Relaxed crystal structures

La2Be2O5 (Ima2), relaxed in r2SCAN:
{"group": "Ima2", "cell": {"a": 14.701, "b": 5.317, "c": 5.208}, "sites": [["La", "8c", 0.1203, -0.0019, 0], ["Be", "4a", 0, 0, 0.4666], ["Be", "4b", 0.25, 0.5664, 0.0054], ["O", "4b", 0.25, 0.7539, 0.2532], ["O", "8c", 0.0088, 0.7597, 0.273], ["O", "8c", 0.1507, 0.0708, 0.5099]]}

Y2Be2O5 (P-1), relaxed in r2SCAN:
{"group": "P-1", "cell": {"a": 3.532, "b": 6.49, "c": 10.399, "alpha": 108.91, "beta": 90.38, "gamma": 93.81}, "sites": [["Y", "2i", 0.7342, 0.2623, 0.3704], ["Y", "2i", 0.2355, 0.3632, 0.0937], ["Be", "2i", 0.7162, 0.7045, 0.349], ["Be", "2i", 0.3246, 0.8965, 0.1922], ["O", "2i", 0.2734, 0.7015, 0.0572], ["O", "2i", 0.2078, 0.1286, 0.2062], ["O", "2i", 0.7576, 0.4829, 0.2338], ["O", "2i", 0.5766, 0.8963, 0.314], ["O", "2i", 0.7626, 0.6736, 0.4894]]}

Y2Be2O5 (Pc), relaxed in r2SCAN:
{"group": "Pc", "cell": {"a": 4.435, "b": 8.61, "c": 5.139, "beta": 89.29}, "sites": [["Y", "2a", 0.951, 0.3151, 0.352], ["Y", "2a", 0.3851, 0.3162, 0.8311], ["Be", "2a", -0.0261, 0.0683, -0.0674], ["Be", "2a", 0.488, 0.0686, 0.2585], ["O", "2a", 0.3449, 0.0634, -0.0459], ["O", "2a", 0.8528, 0.0597, 0.2348], ["O", "2a", 0.8897, 0.2499, 0.8235], ["O", "2a", 0.4374, 0.2497, 0.3752], ["O", "2a", 0.1642, 0.4926, 0.0935]]}
